Relaxed structures: amorphous Si78Al22 oxynitride with 43% N

A learned potential made each cell by melting and quenching, and DFT then relaxed it at 0 K.

A cell of the glass, with its volume free (Al9N27O35Si31), relaxed in r2SCAN+rVV10:
102
Lattice="10.7304 0 0 0 10.7304 0 0 0 10.7304" pbc="T T T"
O 1.658 0.851 0.042
N 9.124 0.059 0.112
N 10.247 2.684 0.098
O 0.762 5.016 0.084
N 8.673 5.295 0.091
O 6.938 9.339 0.493
Si 2.851 10.59 0.511
N 2.174 6.911 0.554
O 4.908 3.061 0.658
Si 3.26 8.197 0.667
Al 6.764 3.308 0.787
Si 0.727 1.817 1.005
O 4.079 0.756 1.087
O 4.712 7.617 1.108
Si 6.324 7.977 1.191
O 1.754 2.909 1.651
N 2.58 9.424 1.745
Si 8.381 5.673 1.803
Al 1.082 5.96 1.813
Si 9.483 10.519 1.789
Si 4.647 2.008 1.902
O 9.713 8.904 1.904
N 0.006 0.842 2.207
N 7.421 4.288 2.151
N 6.349 1.752 2.325
N 9.985 6.163 2.292
N 7.267 7.003 2.342
O 5.795 9.427 2.483
O 8.189 10.669 2.824
Si 6.597 0.099 2.869
N 2.423 5.119 2.941
Si 9.989 7.731 2.976
Si 2.34 3.335 3.148
N 3.908 2.582 3.285
Si 7.528 3.033 3.264
Si 2.363 8.836 3.295
O 9.066 2.741 3.387
Si 3.666 6.144 3.364
N 0.943 7.934 3.481
O 5.159 5.629 3.597
N 3.612 7.763 3.623
Al 10.48 1.849 3.755
Si 6.477 6.63 3.865
Al 4.925 9.121 4.062
O 5.65 0.2 4.296
N 1.234 2.789 4.274
Al 5.211 2.01 4.549
O 2.958 9.901 4.616
N 6.663 3.113 4.679
N 9.516 7.75 4.651
O 6.069 7.978 4.651
O 9.946 0.836 5.046
N 7.479 5.834 4.998
Si 0.447 7.723 5.127
Si 7.026 4.348 5.767
Si 8.435 7.024 5.797
O 0.741 9.309 5.767
Al 1.582 2.66 6.026
N 1.479 6.824 6.123
Si 10.595 0.055 6.245
O 4.552 2.103 6.189
Si 2.268 10.066 6.18
N 1.456 0.8 6.547
N 2.804 4.027 6.583
O 0.375 4.283 6.642
O 5.584 4.579 6.552
O 8.369 4.023 6.664
O 7.691 8.143 6.764
O 7.029 1.254 6.926
Si 1.725 5.287 6.903
Si 4.373 3.584 6.985
N 9.545 6.522 6.987
N 9.397 10.16 7.222
Si 9.619 4.869 7.258
N 2.836 8.94 7.351
Si 8.225 0.553 7.735
Al 5.459 1.39 7.672
Si 1.667 7.686 7.685
Al 9.477 8.352 7.826
O 4.488 0.071 8.065
Al 6.844 7.725 8.267
O 7.21 6.005 8.364
N 1.987 6.138 8.424
O 0.401 8.344 8.383
O 9.165 1.642 8.539
N 4.753 2.929 8.525
O 5.239 8.263 8.465
Si 4.056 9.346 8.536
O 9.905 4.407 8.77
O 7.277 10.596 8.925
O 8.384 8.387 9.247
Si 4.679 3.81 9.915
Si 7.281 5.714 9.918
O 3.374 4.701 10.124
Si 2.125 5.743 10.071
N 3.372 9.375 10.127
Si 7.992 9.742 10.104
Si 9.027 1.664 10.158
O 6.15 4.545 10.226
Si 10.036 4.329 10.349
O 7.589 2.302 10.447
O 6.672 7.034 10.571

A cell of the glass, with its volume free (Al8N26O35Si31), relaxed in r2SCAN+rVV10:
100
Lattice="10.664 0 0 0 10.664 0 0 0 10.664" pbc="T T T"
Si 1.061 0.356 0.178
Si 2.158 8.236 0.2
Al 8.665 1.548 0.308
Si 8.453 4.424 0.315
O 5.938 6.532 0.31
Si 10.138 6.926 0.285
Si 9.105 9.686 0.406
Si 5.958 1.802 0.502
N 2.413 4.408 0.505
O 5.767 0.156 0.633
N 4.401 2.37 0.944
N 10.126 0.335 1.002
O 4.803 8.608 1.382
O 7.981 9.142 1.396
N 7.257 2.123 1.482
N 1.891 0.711 1.762
N 2.015 8.536 1.897
N 8.269 4.655 2.001
N 10.005 6.819 1.967
Si 5.401 9.96 1.969
Si 3.379 1.667 2.113
O 0.444 3.09 2.07
Si 1.749 4.012 2.1
Al 0.156 1.51 2.731
Si 7.666 3.2 2.711
Al 1.014 7.144 2.683
Si 2.444 9.945 2.742
N 4.08 0.198 2.823
O 2.84 2.997 2.89
Si 8.762 6.078 2.895
O 7.508 7.151 3.048
Si 7.737 8.76 2.958
O 1.438 5.311 3.097
O 8.944 2.172 3.263
N 6.375 9.723 3.31
O 9.168 9.115 3.683
O 6.687 3.603 3.899
O 2.033 9.798 4.264
Al 5.205 0.001 4.402
N 9.307 5.734 4.51
O 0.963 7.306 4.46
N 0.118 1.299 4.699
Si 9.081 1.476 4.74
Al 0.473 5.556 4.805
O 5.887 1.403 5.178
Si 9.13 9.318 5.327
N 8.261 0.116 5.353
Al 1.395 8.679 5.48
Al 6.748 3.831 5.638
O 4.409 9.863 5.671
Si 8.386 6.382 5.825
O 8.341 8.01 5.84
N 8.185 2.511 5.89
N 6.84 5.687 5.927
N 10.596 9.589 6.098
Si 7.049 0.94 6.213
O 10.572 4.012 6.242
O 1.661 5.565 6.184
Si 0.455 0.529 6.301
O 4.144 6.261 6.367
Si 5.687 6.541 6.838
Si 9.508 2.952 6.876
O 5.839 8.133 6.876
Si 2.743 6.578 7.126
N 2.187 8.185 7.13
Si 5.166 9.588 7.062
O 10.186 1.541 7.295
O 6.162 3.327 7.295
O 9.161 6.132 7.303
N 1.839 0.38 7.417
O 1.877 2.988 7.384
Si 1.314 4.496 7.478
N 6.456 10.659 7.471
O 8.609 3.67 8.128
Si 2.417 9.572 8.17
O 4.041 9.741 8.268
Si 2.022 1.775 8.435
N 2.44 5.513 8.414
O 5.816 6.147 8.402
O 0.185 4.556 8.645
Si 9.387 5.2 8.582
Si 6.901 3.156 8.707
O 3.343 2.251 9.27
Al 6.591 10.5 9.321
N 6.522 1.757 9.556
O 1.019 1.561 9.749
O 6.01 8.855 9.693
O 4.519 4.506 9.823
Si 5.843 5.43 9.817
N 1.845 9.684 9.948
N 7.039 4.297 9.973
O 8.295 10.653 10.004
Si 2.447 5.873 10.086
N 9.145 5.784 10.154
N 3.502 7.324 10.243
O 9.801 8.439 10.361
Si 3.601 3.354 10.451
O 9.293 3.089 10.592
N 1.139 6.851 10.629
Si 5.105 7.891 10.608

A cell of the glass, with its volume free (Al8N26O35Si31), relaxed in r2SCAN+rVV10:
100
Lattice="10.3789 0 0 0 10.3789 0 0 0 10.3789" pbc="T T T"
N 2.786 6.293 0.069
O 5.551 1.189 0.196
N 4.607 4.309 0.159
Si 6.269 8.214 0.154
N 5.184 7.047 0.621
O 2.157 0.766 0.705
Si 0.602 1.348 0.693
O 8.14 2.185 0.843
O 0.349 5.311 0.835
N 9.839 10.335 0.807
O 2.641 8.745 0.859
Si 7.921 3.733 0.983
Al 7.948 0.463 1.152
O 0.096 7.733 1.176
Al 3.574 7.334 1.443
N 7.045 9.103 1.373
N 0.564 2.561 1.729
Si 4.942 4.103 1.825
N 6.605 4.209 1.948
Si 2.554 10.07 1.892
Al 5.22 1.158 1.999
Si 9.861 6.043 1.992
Si 10.212 9.157 2.006
O 4.436 2.66 2.263
N 8.224 6.652 2.325
N 9.006 4.364 2.369
Si 7.609 8.198 2.703
N 3.928 0.097 2.81
O 6.833 0.93 2.862
O 4.397 5.24 2.856
Si 7.536 5.198 2.915
N 1.173 9.659 2.896
Si 10.034 3.055 2.965
O 3.404 7.501 3.15
O 8.993 9.05 3.094
O 0.349 6.198 3.388
O 9.067 1.845 3.585
O 6.564 7.907 3.912
Si 3.783 6.205 4.013
Si 7.713 1.296 4.242
N 0.402 3.68 4.427
O 6.816 5.199 4.363
Si 3.962 0.102 4.544
O 1.172 1.252 4.631
Si 0.941 5.275 4.595
O 2.538 5.372 4.592
Si 1.24 10.022 4.567
O 6.89 2.535 5.035
O 2.716 9.553 4.998
N 5.277 9.745 5.248
Si 5.699 8.055 5.3
N 7.931 0 5.415
O 3.812 1.498 5.503
N 4.654 6.713 5.45
Si 0.56 2.408 5.574
Si 6.755 4.102 5.578
O 8.864 7.626 5.558
O 8.488 4.661 5.893
N 0.396 9.529 5.992
O 5.138 4.26 6.062
N 0.445 5.904 6.149
Si 9.101 9.236 6.102
O 9.5 2.053 6.257
Si 9.154 6.176 6.252
Si 6.498 10.082 6.387
Si 4.472 5.636 6.832
N 6.525 8.383 6.811
Si 3.04 1.645 6.954
N 1.57 2.53 6.973
Al 8.752 3.301 7.142
O 2.24 7.887 7.149
O 2.906 5.426 7.217
Si 1.54 9.328 7.346
Si 1.58 6.39 7.367
O 2.629 0.151 7.504
Si 5.689 2.481 7.526
N 6.973 3.595 7.51
N 6.182 0.855 7.65
O 8.185 6.332 7.622
N 8.834 9.144 7.808
Si 7.676 7.937 7.981
N 4.109 2.473 8.059
O 9.882 3.784 8.303
N 5.252 5.841 8.352
Si 0.805 2.876 8.503
Al 7.014 5.226 8.674
N 0.826 6.41 8.866
O 0.866 9.227 8.906
Al 9.581 10.15 9.24
Si 6.212 0.347 9.336
O 0.258 1.474 9.337
O 5.568 9.253 9.445
N 1.86 3.676 9.549
O 7.346 7.467 9.504
O 7.819 0.274 9.667
Al 3.575 3.166 9.656
Si 4.46 5.909 9.93
O 7.87 4.611 10.021
Si 1.417 5.269 10.008
Al 1.396 7.826 10.062
